Relaxed point defects in Zn2Ga2O5 (R3m)

Each is one defect in a periodic cell, named by the atoms that it adds and removes. Nearby atoms may have rearranged, and its site needn't be the most stable one. Unless it was free, the lattice is the bulk crystal's, which may come from another functional.

One interstitial Ga atom (Ga19O45Zn18, charge +2, atomic moments summing to 0.8 μB), loosely relaxed in r2SCAN:
82
Lattice="-9.529 0 0 -4.7645 8.2523 0 -1.5882 -0.9169 -11.2117" pbc="T T T"
Zn -4.856 -0.729 -11.15
Zn -12.687 1.842 -11.199
Zn -9.536 1.816 -11.189
Zn -6.352 1.835 -11.194
Zn -7.829 4.412 -11.156
Zn -14.282 4.598 -11.198
Zn -12.724 7.335 -11.186
Zn -11.2 4.537 -10.968
O -7.971 6.4 -10.768
O -11.129 0.871 -10.494
O -7.931 0.921 -10.527
O -12.776 3.628 -10.454
O -9.487 3.671 -10.493
O -14.342 6.432 -10.493
O -11.088 6.451 -10.491
O -4.751 0.985 -10.434
O -6.294 3.647 -10.434
Ga -7.943 6.415 -8.927
O -11.121 4.578 -8.594
O -12.704 7.333 -8.555
Ga -11.12 0.909 -8.513
Ga -7.939 0.912 -8.522
Ga -4.752 0.938 -8.463
O -9.525 1.828 -8.55
O -6.36 1.827 -8.487
O -3.161 1.834 -8.483
Ga -9.526 3.663 -8.481
Ga -6.329 3.665 -8.463
O -4.758 4.596 -8.483
Ga -14.301 6.42 -8.513
Ga -11.113 6.416 -8.48
Ga -12.718 3.661 -8.432
O -7.932 4.664 -8.404
O -9.452 7.302 -8.405
O -6.441 7.284 -8.382
O -7.948 0.911 -6.516
O -11.107 0.972 -6.528
O -4.762 0.969 -6.499
O -9.594 3.645 -6.529
O -6.312 3.646 -6.499
O -12.693 3.682 -6.475
O -14.248 6.408 -6.529
O -11.166 6.377 -6.529
Zn -7.956 4.439 -5.975
O -7.956 6.412 -5.953
Zn -9.663 7.402 -5.972
Zn -6.247 7.403 -5.999
Zn -9.519 1.825 -5.813
Zn -6.374 1.824 -5.813
Zn -3.163 1.851 -5.805
Zn -11.128 4.581 -5.757
Zn -4.752 4.597 -5.807
Zn -12.71 7.348 -5.811
Ga -7.943 6.416 -4.102
O -9.529 1.854 -3.861
O -7.96 4.518 -3.903
O -12.69 7.327 -3.859
O -9.593 7.354 -3.899
O -6.304 7.369 -3.92
O -6.361 1.829 -3.849
O -3.181 1.82 -3.844
O -11.099 4.597 -3.809
O -4.781 4.589 -3.845
Ga -7.941 0.916 -2.92
Ga -4.793 0.938 -2.909
Ga -1.571 0.953 -2.937
Ga -9.545 3.639 -2.879
Ga -6.348 3.631 -2.911
Ga -3.183 3.663 -2.882
Ga -11.15 6.418 -2.876
Ga -4.726 6.415 -2.936
O -9.534 -0.005 -2.02
O -6.348 -0.012 -1.946
O -3.19 0.066 -1.908
O -11.12 2.733 -1.942
O -4.764 2.748 -1.943
O -7.947 2.756 -1.949
O -12.72 5.503 -1.942
O -6.304 5.455 -1.915
O -9.604 5.456 -1.819
Ga -7.956 6.412 -1.551
Zn -9.47 0.036 -0.107

O in place of one Zn atom (Ga18O46Zn17, charge +2), loosely relaxed in r2SCAN:
81
Lattice="-9.529 0 0 -4.7645 8.2523 0 -1.5882 -0.9169 -11.2117" pbc="T T T"
Zn -7.944 -0.911 -11.193
Zn -6.358 1.831 -11.2
Zn -11.128 4.571 -11.174
Zn -9.512 7.327 -11.209
Zn -14.27 4.573 -11.143
O -11.108 0.895 -10.813
O -7.97 0.938 -10.504
O -4.742 0.925 -10.52
O -12.691 3.613 -10.473
O -9.52 3.639 -10.512
O -6.372 3.674 -10.542
O -14.315 6.429 -10.518
O -11.107 6.412 -10.549
O -7.913 6.423 -10.517
Ga -11.11 0.874 -8.988
O -12.692 7.332 -8.56
O -9.52 7.328 -8.557
Ga -7.96 0.915 -8.525
Ga -4.743 0.908 -8.53
O -6.348 1.824 -8.521
Ga -12.689 3.623 -8.488
Ga -9.532 3.631 -8.523
Ga -6.354 3.662 -8.547
O -11.11 4.57 -8.497
O -7.949 4.574 -8.502
O -4.751 4.563 -8.535
Ga -14.297 6.423 -8.507
Ga -11.107 6.411 -8.541
Ga -7.916 6.427 -8.517
O -3.069 1.75 -8.394
O -9.633 1.764 -8.395
O -6.343 7.401 -8.443
O -14.163 6.355 -6.559
O -7.93 0.891 -6.523
O -4.786 0.888 -6.529
O -12.703 3.626 -6.484
O -9.531 3.636 -6.485
O -6.353 3.66 -6.511
O -11.105 6.416 -6.521
O -8.039 6.377 -6.539
O -1.598 0.66 -5.97
Zn -9.433 1.836 -5.817
Zn -6.355 1.83 -5.85
Zn -3.286 1.825 -5.812
Zn -11.121 4.593 -5.833
Zn -7.923 4.605 -5.847
Zn -4.785 4.6 -5.841
Zn -12.695 7.312 -5.825
Zn -9.527 7.319 -5.814
O -6.354 7.614 -5.569
O -6.375 7.529 -4.124
O -6.339 1.835 -3.894
O -9.519 1.864 -3.865
O -3.204 1.862 -3.86
O -11.121 4.61 -3.871
O -7.947 4.629 -3.877
O -4.755 4.61 -3.865
O -12.688 7.319 -3.862
O -9.531 7.334 -3.844
Ga -7.914 0.923 -2.959
Ga -9.524 3.697 -2.958
Ga -6.347 3.679 -2.961
Ga -4.78 0.928 -2.912
Ga -1.599 1.026 -2.919
Ga -3.184 3.681 -2.926
Ga -11.113 6.422 -2.912
Ga -8.046 6.377 -2.852
Ga -4.646 6.358 -2.864
O -9.588 -0.052 -2.082
O -6.359 0.014 -1.958
O -3.108 -0.029 -2.009
O -11.122 2.781 -2.012
O -7.915 2.774 -2.035
O -4.773 2.759 -1.961
O -6.352 5.617 -2.038
O -12.673 5.492 -1.921
O -9.546 5.482 -1.934
Zn -7.865 2.792 -0.12
Zn -1.653 2.784 -0.089
Zn -4.765 8.144 -0.132
Zn -6.365 5.517 -0.024

O in place of one Zn atom (Ga18O46Zn17, charge -2), loosely relaxed in r2SCAN:
81
Lattice="-9.529 0 0 -4.7645 8.2523 0 -1.5882 -0.9169 -11.2117" pbc="T T T"
Zn -9.508 1.838 -11.185
Zn -3.19 1.856 -11.196
Zn -14.294 4.597 -11.194
Zn -7.942 4.577 -11.161
Zn -12.701 7.313 -11.207
O -11.122 0.929 -10.582
O -7.915 0.893 -10.559
O -4.775 0.887 -10.584
O -6.338 3.638 -10.55
O -14.301 6.429 -10.564
O -11.1 6.401 -10.553
O -12.697 3.693 -10.55
O -9.546 3.675 -10.53
O -7.943 6.416 -10.549
O -9.48 1.834 -8.67
O -3.225 1.848 -8.679
O -7.922 4.572 -8.616
O -4.772 4.586 -8.618
O -12.691 7.323 -8.606
O -9.532 7.33 -8.598
O -6.353 7.362 -8.628
Ga -11.12 0.947 -8.548
Ga -7.929 0.896 -8.537
Ga -4.766 0.898 -8.546
O -6.346 1.822 -8.545
Ga -12.721 3.666 -8.471
Ga -9.509 3.655 -8.472
Ga -6.343 3.658 -8.533
O -11.114 4.567 -8.512
Ga -11.109 6.408 -8.51
Ga -14.312 6.435 -8.448
Ga -7.918 6.424 -8.447
O -11.116 1.216 -6.726
O -14.23 6.383 -6.586
O -8.011 6.364 -6.586
O -7.932 0.903 -6.548
O -4.763 0.907 -6.547
O -12.754 3.66 -6.516
O -9.477 3.652 -6.518
O -6.345 3.651 -6.545
O -11.115 6.432 -6.523
Zn -6.348 1.823 -5.852
Zn -11.112 4.557 -5.893
Zn -9.56 1.746 -5.823
Zn -3.14 1.752 -5.825
Zn -7.89 4.64 -5.822
Zn -4.81 4.658 -5.823
Zn -12.769 7.317 -5.836
Zn -9.461 7.32 -5.843
O -1.594 -0.103 -4.466
O -6.348 6.773 -3.969
O -6.356 1.807 -3.884
O -9.445 1.931 -3.869
O -3.252 1.931 -3.875
O -7.947 4.524 -3.856
O -4.754 4.532 -3.857
O -11.118 4.6 -3.901
O -12.701 7.324 -3.865
O -9.536 7.323 -3.871
Ga -3.193 3.671 -2.952
Ga -7.949 0.912 -2.93
Ga -4.757 0.91 -2.944
Ga -1.585 1.021 -2.95
Ga -6.353 3.63 -2.892
Ga -9.509 3.669 -2.945
Ga -7.957 6.349 -2.917
Ga -11.119 6.417 -2.95
Ga -4.745 6.351 -2.903
O -9.576 -0.031 -2.023
O -6.345 -0.02 -1.976
O -3.126 -0.036 -2.04
O -4.78 2.714 -1.959
O -11.116 2.769 -1.983
O -12.698 5.482 -1.973
O -9.527 5.483 -1.981
O -7.913 2.716 -1.941
O -6.349 5.408 -1.912
Zn -4.765 2.738 -0.013
Zn -9.523 5.491 -0.002
Zn -7.926 8.224 -0.043
Zn -4.778 8.251 -0.004

O in place of one Zn atom (Ga18O46Zn17, charge -4), loosely relaxed in r2SCAN:
81
Lattice="-9.529 0 0 -4.7645 8.2523 0 -1.5882 -0.9169 -11.2117" pbc="T T T"
Zn -6.361 1.831 -11.199
Zn -14.277 4.573 -11.191
Zn -12.711 7.245 -11.195
Zn -9.448 1.868 -11.14
Zn -7.921 4.568 -11.067
O -12.702 3.599 -11.026
O -4.848 0.757 -10.657
O -11.133 0.934 -10.69
O -7.892 0.821 -10.569
O -6.306 3.638 -10.472
O -9.537 3.695 -10.452
O -11.12 6.335 -10.526
O -14.346 6.397 -10.478
O -7.899 6.433 -10.482
O -3.424 1.94 -8.987
Ga -11.199 1.07 -8.794
O -9.414 1.799 -8.756
Ga -4.801 0.852 -8.63
O -7.895 4.558 -8.551
O -12.698 7.287 -8.575
O -9.55 7.277 -8.563
Ga -7.91 0.856 -8.532
O -6.355 1.81 -8.55
Ga -6.262 3.66 -8.487
O -11.188 4.512 -8.518
O -4.604 4.493 -8.541
Ga -11.134 6.337 -8.516
O -6.348 7.491 -8.501
Ga -9.542 3.617 -8.39
Ga -14.328 6.387 -8.448
Ga -7.887 6.436 -8.41
Ga -12.618 3.452 -7.948
O -11.293 2.123 -7.289
O -7.963 0.93 -6.557
O -4.723 0.931 -6.609
O -14.28 6.403 -6.582
O -6.331 3.634 -6.512
O -9.441 3.728 -6.456
O -11.136 6.427 -6.522
O -7.996 6.389 -6.547
O -12.82 3.758 -6.129
Zn -9.641 1.8 -5.868
Zn -9.485 7.344 -5.851
Zn -3.077 1.653 -5.774
Zn -6.337 1.798 -5.823
Zn -11.073 4.61 -5.769
Zn -7.853 4.667 -5.77
Zn -12.803 7.339 -5.837
Zn -4.92 4.75 -5.699
O -1.518 0.753 -5.148
O -6.333 1.761 -3.859
O -9.197 1.94 -3.864
O -12.666 7.286 -3.901
O -9.583 7.28 -3.91
O -3.449 1.86 -3.833
O -11.097 4.549 -3.833
O -7.87 4.523 -3.83
O -4.82 4.527 -3.785
O -6.333 7.037 -3.635
Ga -1.538 0.779 -3.303
Ga -11.115 6.363 -2.957
Ga -4.784 0.843 -2.902
Ga -7.894 0.876 -2.926
Ga -9.464 3.591 -2.906
Ga -3.209 3.576 -2.945
Ga -7.902 6.329 -2.869
Ga -6.342 3.614 -2.805
Ga -4.775 6.337 -2.844
O -11.107 2.578 -2.144
O -3.274 -0.107 -1.995
O -9.427 -0.04 -2
O -12.726 5.47 -1.989
O -9.473 5.452 -2.011
O -6.353 -0.085 -1.942
O -7.855 2.724 -1.864
O -4.801 2.716 -1.9
O -6.344 5.326 -1.773
Zn -1.708 2.668 -0.154
Zn -7.938 8.11 -0.069
Zn -14.294 8.24 -0.064
Zn -9.513 5.43 -0.017

O in place of one Zn atom (Ga18O46Zn17, charge +1, atomic moments summing to 0.9 μB), loosely relaxed in r2SCAN:
81
Lattice="-9.529 0 0 -4.7645 8.2523 0 -1.5882 -0.9169 -11.2117" pbc="T T T"
Zn -6.361 1.823 -11.2
Zn -11.117 4.569 -11.185
Zn -7.953 4.592 -11.211
Zn -12.711 7.334 -11.184
Zn -9.51 7.325 -11.199
Zn -14.267 4.568 -11.144
O -11.107 0.888 -10.819
O -6.366 3.663 -10.553
O -11.108 6.405 -10.555
O -7.974 0.936 -10.51
O -4.74 0.93 -10.527
O -12.678 3.611 -10.488
O -9.527 3.63 -10.507
O -14.313 6.419 -10.513
O -7.911 6.419 -10.513
Ga -11.11 0.855 -8.992
O -4.749 4.537 -8.572
O -12.691 7.328 -8.591
O -9.52 7.325 -8.589
Ga -7.963 0.903 -8.518
Ga -4.74 0.9 -8.526
O -6.349 1.806 -8.538
Ga -12.686 3.614 -8.484
Ga -9.536 3.622 -8.495
Ga -6.352 3.644 -8.543
O -7.947 4.549 -8.539
O -11.111 4.566 -8.508
Ga -14.291 6.402 -8.476
Ga -11.107 6.409 -8.527
Ga -7.918 6.408 -8.486
O -3.068 1.74 -8.417
O -9.635 1.752 -8.407
O -6.341 7.386 -8.45
O -14.144 6.317 -6.582
O -8.065 6.33 -6.57
O -7.932 0.886 -6.529
O -4.782 0.881 -6.536
O -12.694 3.61 -6.498
O -9.537 3.614 -6.491
O -6.348 3.641 -6.529
O -11.102 6.419 -6.533
O -1.609 0.69 -5.925
Zn -9.454 1.81 -5.817
Zn -6.355 1.816 -5.848
Zn -3.28 1.818 -5.807
Zn -11.119 4.596 -5.842
Zn -7.917 4.579 -5.843
Zn -4.784 4.584 -5.842
Zn -12.706 7.303 -5.833
Zn -9.513 7.311 -5.821
O -6.356 7.622 -5.518
O -6.38 7.516 -4.027
O -9.512 1.884 -3.853
O -6.341 1.852 -3.891
O -11.122 4.629 -3.876
O -7.94 4.642 -3.877
O -4.762 4.628 -3.863
O -12.689 7.343 -3.867
O -3.217 1.885 -3.847
O -9.532 7.358 -3.848
Ga -7.919 0.945 -2.952
Ga -9.522 3.716 -2.96
Ga -6.347 3.702 -2.952
Ga -4.778 0.95 -2.904
Ga -1.602 1.03 -2.923
Ga -3.187 3.705 -2.928
Ga -11.114 6.442 -2.913
Ga -8.025 6.415 -2.876
Ga -4.669 6.4 -2.887
O -9.57 -0.02 -2.063
O -6.36 0.03 -1.957
O -3.126 0.002 -1.989
O -11.122 2.798 -2.016
O -7.913 2.797 -2.031
O -4.781 2.782 -1.959
O -6.353 5.625 -2.021
O -12.678 5.512 -1.93
O -9.539 5.502 -1.946
Zn -7.867 2.792 -0.116
Zn -1.65 2.781 -0.093
Zn -4.759 8.127 -0.125

O in place of one Zn atom (Ga18O46Zn17, charge -1, atomic moments summing to 0.9 μB), loosely relaxed in r2SCAN:
81
Lattice="-9.529 0 0 -4.7645 8.2523 0 -1.5882 -0.9169 -11.2117" pbc="T T T"
Zn -12.697 1.841 -11.199
Zn -9.522 1.829 -11.202
Zn -14.286 4.585 -11.189
Zn -11.113 4.583 -11.204
Zn -7.94 4.577 -11.19
Zn -12.709 7.326 -11.2
O -11.114 0.907 -10.568
O -4.756 0.904 -10.57
O -6.343 3.643 -10.56
O -14.302 6.42 -10.563
O -11.102 6.415 -10.565
O -7.944 6.408 -10.553
O -7.929 0.915 -10.543
O -12.689 3.669 -10.532
O -9.539 3.66 -10.536
O -9.518 1.825 -8.579
O -3.169 1.828 -8.583
O -7.923 4.558 -8.617
O -4.76 4.57 -8.606
O -12.696 7.332 -8.608
O -9.524 7.338 -8.607
O -6.349 7.326 -8.611
Ga -11.109 0.889 -8.527
Ga -7.931 0.906 -8.539
Ga -4.75 0.904 -8.544
O -6.337 1.82 -8.546
Ga -12.699 3.665 -8.5
Ga -9.516 3.662 -8.506
Ga -6.34 3.656 -8.537
O -11.107 4.589 -8.526
Ga -11.106 6.429 -8.515
Ga -7.928 6.407 -8.453
Ga -14.299 6.416 -8.446
O -11.097 1.055 -6.589
O -14.213 6.375 -6.573
O -8.016 6.356 -6.59
O -7.926 0.912 -6.544
O -4.747 0.914 -6.541
O -12.712 3.66 -6.523
O -9.5 3.662 -6.526
O -6.339 3.653 -6.544
O -11.105 6.46 -6.53
Zn -6.336 1.824 -5.862
Zn -11.105 4.608 -5.885
Zn -9.512 1.812 -5.834
Zn -3.158 1.802 -5.83
Zn -7.891 4.634 -5.833
Zn -4.787 4.635 -5.836
Zn -12.751 7.327 -5.844
Zn -9.447 7.33 -5.84
O -1.829 -0.137 -4.506
O -6.353 6.795 -4.071
O -6.354 1.815 -3.89
O -9.487 1.898 -3.867
O -3.223 1.928 -3.863
O -7.962 4.525 -3.86
O -11.121 4.604 -3.898
O -4.76 4.552 -3.861
O -12.704 7.333 -3.868
O -9.535 7.318 -3.864
Ga -7.939 0.912 -2.938
Ga -4.76 0.91 -2.942
Ga -1.581 1.054 -2.93
Ga -6.353 3.632 -2.912
Ga -9.521 3.669 -2.943
Ga -3.191 3.687 -2.944
Ga -7.997 6.331 -2.907
Ga -11.121 6.419 -2.945
Ga -4.718 6.358 -2.91
O -9.611 -0.036 -2.056
O -3.105 -0.038 -2.056
O -6.349 -0.011 -1.976
O -7.923 2.717 -1.957
O -4.777 2.723 -1.965
O -11.111 2.785 -1.974
O -12.696 5.489 -1.969
O -9.537 5.479 -1.97
O -6.36 5.468 -1.964
Zn -4.76 2.735 -0.008
Zn -7.921 8.234 -0.041
Zn -4.779 8.236 -0.018

O in place of one Zn atom (Ga18O46Zn17, charge -3, atomic moments summing to 0.9 μB), loosely relaxed in r2SCAN:
81
Lattice="-9.529 0 0 -4.7645 8.2523 0 -1.5882 -0.9169 -11.2117" pbc="T T T"
Zn -6.375 1.817 -11.205
Zn -9.469 1.868 -11.162
Zn -14.259 4.56 -11.191
Zn -12.709 7.249 -11.191
Zn -7.884 4.587 -11.122
O -12.68 3.6 -11.018
O -11.122 0.921 -10.664
O -7.919 0.833 -10.561
O -4.841 0.777 -10.64
O -6.3 3.631 -10.492
O -9.49 3.703 -10.482
O -11.111 6.328 -10.536
O -14.336 6.383 -10.489
O -7.897 6.438 -10.501
O -3.361 1.908 -8.921
Ga -11.175 1.02 -8.744
O -9.453 1.817 -8.717
Ga -4.801 0.847 -8.626
O -7.86 4.57 -8.559
O -12.685 7.282 -8.585
O -9.552 7.268 -8.568
Ga -7.934 0.856 -8.536
O -6.363 1.799 -8.542
Ga -6.244 3.649 -8.505
O -11.178 4.454 -8.514
O -4.577 4.462 -8.538
Ga -11.133 6.305 -8.53
Ga -14.301 6.355 -8.452
O -6.324 7.444 -8.506
Ga -9.487 3.647 -8.442
Ga -7.882 6.44 -8.413
Ga -12.603 3.421 -7.899
O -11.311 1.899 -7.096
O -7.997 0.908 -6.551
O -4.751 0.908 -6.593
O -14.269 6.385 -6.584
O -6.323 3.624 -6.524
O -9.447 3.682 -6.495
O -11.142 6.384 -6.533
O -7.999 6.386 -6.548
O -12.795 3.714 -6.103
Zn -9.685 1.724 -5.86
Zn -9.511 7.306 -5.87
Zn -6.367 1.793 -5.839
Zn -11.044 4.572 -5.769
Zn -7.865 4.638 -5.818
Zn -12.786 7.308 -5.846
Zn -3.12 1.543 -5.709
Zn -4.902 4.722 -5.723
O -1.556 0.529 -4.982
O -6.354 1.8 -3.872
O -9.281 1.984 -3.901
O -7.885 4.554 -3.86
O -12.679 7.336 -3.896
O -9.569 7.334 -3.909
O -3.412 1.905 -3.823
O -11.098 4.592 -3.829
O -4.805 4.56 -3.799
O -6.333 7.038 -3.732
Ga -1.588 0.85 -3.098
Ga -7.926 0.936 -2.957
Ga -4.8 0.901 -2.907
Ga -9.482 3.648 -2.927
Ga -3.209 3.643 -2.945
Ga -11.114 6.413 -2.944
Ga -7.929 6.364 -2.929
Ga -4.751 6.376 -2.896
Ga -6.353 3.66 -2.843
O -11.119 2.631 -2.114
O -9.496 0.015 -2.023
O -3.196 -0.042 -2.022
O -12.725 5.518 -1.994
O -9.467 5.505 -2.021
O -6.355 -0.037 -1.949
O -4.818 2.745 -1.914
O -7.887 2.76 -1.899
O -6.344 5.416 -1.845
Zn -1.686 2.672 -0.115
Zn -7.933 8.122 -0.063
Zn -14.279 8.235 -0.058
Zn -9.49 5.422 -0.028

O in place of one Ga atom (Ga17O46Zn18, charge +1), loosely relaxed in r2SCAN:
81
Lattice="-9.529 0 0 -4.7645 8.2523 0 -1.5882 -0.9169 -11.2117" pbc="T T T"
Zn -11.087 -0.916 -11.203
Zn -4.794 -0.916 -11.198
Zn -6.354 1.849 -11.204
Zn -9.523 1.851 -11.202
O -7.94 6.428 -10.766
O -11.101 0.916 -10.523
O -7.938 0.935 -10.525
O -4.77 0.92 -10.53
O -12.702 3.64 -10.538
O -9.485 3.705 -10.464
O -6.395 3.705 -10.467
O -14.28 6.403 -10.542
O -11.136 6.407 -10.543
Ga -11.126 0.876 -8.528
Ga -7.935 0.928 -8.528
Ga -4.745 0.877 -8.53
O -9.534 1.841 -8.525
O -6.335 1.842 -8.53
O -3.17 1.811 -8.528
Ga -12.7 3.634 -8.53
Ga -9.591 3.669 -8.526
Ga -6.287 3.671 -8.528
O -11.15 4.593 -8.527
O -4.722 4.59 -8.528
O -7.937 4.849 -8.519
O -7.94 6.176 -8.524
Ga -14.284 6.42 -8.529
Ga -11.121 6.423 -8.53
O -12.703 7.348 -8.524
O -9.56 7.319 -8.527
O -6.314 7.318 -8.504
O -9.487 3.707 -6.587
O -6.394 3.706 -6.589
O -11.1 0.93 -6.523
O -7.936 0.937 -6.523
O -4.773 0.93 -6.523
O -12.701 3.642 -6.518
O -14.276 6.403 -6.505
O -11.131 6.408 -6.509
O -7.941 6.441 -6.274
Zn -9.563 7.35 -5.851
Zn -6.318 7.345 -5.854
Zn -3.172 1.814 -5.824
Zn -9.519 1.856 -5.838
Zn -6.357 1.855 -5.837
Zn -11.128 4.587 -5.832
Zn -7.943 4.611 -5.797
Zn -4.749 4.578 -5.836
Zn -12.706 7.354 -5.833
O -9.527 1.847 -3.881
O -3.189 1.828 -3.866
O -6.359 1.852 -3.878
O -11.119 4.573 -3.872
O -7.95 4.565 -3.861
O -4.773 4.572 -3.882
O -12.708 7.331 -3.867
O -9.552 7.333 -3.869
O -6.341 7.344 -3.865
Ga -7.945 0.916 -2.915
Ga -4.771 0.911 -2.914
Ga -1.593 0.913 -2.914
Ga -9.537 3.657 -2.912
Ga -6.356 3.655 -2.919
Ga -3.185 3.659 -2.924
Ga -11.125 6.415 -2.926
Ga -7.955 6.418 -2.937
Ga -4.76 6.417 -2.936
O -9.512 0.011 -1.97
O -6.354 0.008 -1.972
O -3.191 -0.009 -1.97
O -11.118 2.733 -1.967
O -4.763 2.756 -1.952
O -12.715 5.485 -1.964
O -9.523 5.487 -1.961
O -6.354 5.476 -1.991
O -7.941 2.754 -1.95
Zn -6.354 5.518 -0.059
Zn -6.356 0.02 -0.005
Zn -1.58 2.727 -0.009
Zn -12.692 5.495 -0.002
Zn -9.538 5.502 -0.002

O in place of one Ga atom (Ga17O46Zn18, charge -1), loosely relaxed in r2SCAN:
81
Lattice="-9.529 0 0 -4.7645 8.2523 0 -1.5882 -0.9169 -11.2117" pbc="T T T"
Zn -11.09 -0.905 -11.17
Zn -12.697 1.831 -11.208
Zn -9.551 1.804 -11.156
Zn -6.341 1.825 -11.196
Zn -14.286 4.59 -11.21
Zn -12.738 7.33 -11.157
O -8.04 6.327 -10.788
O -11.14 0.89 -10.498
O -7.93 0.922 -10.514
O -4.748 0.851 -10.544
O -12.692 3.671 -10.55
O -9.518 3.672 -10.537
O -6.383 3.694 -10.545
O -14.323 6.406 -10.5
O -11.103 6.423 -10.536
O -8.399 6.139 -9.422
O -6.328 1.845 -8.568
O -3.16 1.84 -8.552
O -11.093 4.594 -8.557
O -4.744 4.591 -8.552
Ga -11.116 0.854 -8.48
Ga -7.934 0.917 -8.511
Ga -4.734 0.899 -8.535
O -9.53 1.845 -8.547
Ga -12.682 3.676 -8.532
Ga -9.487 3.698 -8.536
Ga -6.344 3.699 -8.545
Ga -14.348 6.446 -8.479
Ga -11.072 6.435 -8.531
O -12.698 7.322 -8.547
O -7.906 4.629 -8.359
O -9.498 7.347 -8.32
O -6.374 7.321 -8.342
O -12.688 3.679 -6.55
O -7.932 0.923 -6.523
O -11.111 0.992 -6.481
O -4.767 0.973 -6.516
O -9.538 3.665 -6.527
O -6.322 3.654 -6.532
O -14.237 6.388 -6.479
O -11.145 6.403 -6.515
Zn -9.553 7.359 -5.951
Zn -6.338 7.351 -6.012
Zn -7.928 4.567 -5.926
Zn -6.36 1.844 -5.816
Zn -9.51 1.852 -5.81
Zn -3.179 1.867 -5.824
Zn -11.114 4.583 -5.824
Zn -4.741 4.568 -5.828
Zn -12.696 7.348 -5.804
O -7.942 6.43 -5.543
O -6.365 1.832 -3.853
O -3.185 1.866 -3.882
O -7.95 4.432 -3.864
O -11.141 4.566 -3.875
O -4.737 4.551 -3.887
O -9.675 7.407 -3.871
O -6.204 7.418 -3.886
O -9.508 1.834 -3.844
O -12.699 7.35 -3.84
Ga -7.931 6.434 -3.433
Ga -4.785 0.918 -2.936
Ga -1.562 0.917 -2.94
Ga -6.357 3.648 -2.935
Ga -9.528 3.665 -2.894
Ga -3.178 3.661 -2.935
Ga -11.118 6.417 -2.898
Ga -4.75 6.43 -2.938
Ga -7.944 0.912 -2.848
O -3.172 0.011 -2.092
O -6.318 5.48 -2.086
O -11.12 2.735 -1.957
O -12.712 5.493 -1.959
O -9.566 5.476 -2.008
O -9.517 0.003 -1.903
O -6.372 0.012 -1.904
O -7.935 2.721 -1.904
O -4.757 2.743 -1.947
Zn -3.342 0.047 -0.204
Zn -6.382 5.295 -0.205
Zn -9.519 5.507 -0.06

O in place of one Ga atom (Ga17O46Zn18, charge -3), loosely relaxed in r2SCAN:
81
Lattice="-9.529 0 0 -4.7645 8.2523 0 -1.5882 -0.9169 -11.2117" pbc="T T T"
Zn -7.944 -0.896 -11.192
Zn -10.896 -0.779 -11.207
Zn -9.517 1.835 -11.192
Zn -6.351 1.837 -11.186
Zn -3.202 1.811 -11.164
Zn -4.805 4.585 -11.155
O -7.938 0.925 -10.491
O -4.786 0.871 -10.512
O -11.112 0.964 -10.479
O -9.555 3.64 -10.522
O -12.723 3.66 -10.53
O -6.407 3.673 -10.507
O -14.254 6.409 -10.476
O -11.178 6.413 -10.512
O -8.387 6.225 -10.257
Ga -11.124 0.849 -8.477
Ga -4.751 0.824 -8.501
Ga -7.936 0.922 -8.48
O -9.535 1.842 -8.488
O -6.328 1.835 -8.506
O -3.184 1.815 -8.529
Ga -12.709 3.659 -8.522
Ga -9.483 3.714 -8.522
Ga -6.41 3.705 -8.494
O -11.119 4.58 -8.542
O -4.776 4.582 -8.53
Ga -14.359 6.443 -8.479
Ga -11.07 6.431 -8.517
O -12.71 7.33 -8.476
O -6.393 7.313 -8.362
O -7.944 4.587 -8.239
O -9.532 7.307 -8.235
O -7.945 0.919 -6.475
O -11.127 0.963 -6.468
O -4.752 0.965 -6.454
O -6.291 3.64 -6.454
O -12.705 3.664 -6.54
O -9.614 3.652 -6.47
O -14.269 6.386 -6.467
O -11.187 6.355 -6.46
Zn -7.954 4.585 -6.046
Zn -9.544 7.311 -6.031
Zn -6.349 7.343 -5.98
Zn -6.349 1.826 -5.812
Zn -9.536 1.852 -5.804
Zn -3.18 1.862 -5.807
Zn -11.151 4.565 -5.77
Zn -4.737 4.569 -5.809
Zn -12.709 7.33 -5.803
O -7.934 6.42 -5.516
O -9.534 1.868 -3.854
O -3.174 1.885 -3.866
O -7.982 4.415 -3.889
O -4.71 4.558 -3.87
O -12.673 7.307 -3.851
O -9.668 7.378 -3.87
O -6.352 1.825 -3.845
O -11.16 4.558 -3.824
O -6.22 7.412 -3.825
Ga -7.944 6.395 -3.422
Ga -7.91 0.926 -2.904
Ga -4.767 0.901 -2.916
Ga -1.565 0.91 -2.872
Ga -9.528 3.659 -2.9
Ga -6.369 3.654 -2.931
Ga -3.188 3.657 -2.903
Ga -11.114 6.416 -2.896
Ga -4.758 6.428 -2.876
O -3.229 0.066 -2.051
O -6.341 5.401 -2.087
O -9.377 0.081 -2.001
O -9.575 5.464 -1.981
O -6.363 0.016 -1.918
O -11.116 2.726 -1.919
O -7.927 2.72 -1.92
O -4.762 2.745 -1.938
O -12.721 5.502 -1.914
O -6.074 7.399 -0.378
Zn -6.402 5.428 -0.096
Zn -8.034 8.244 -0.089
Zn -9.53 5.511 -0.012
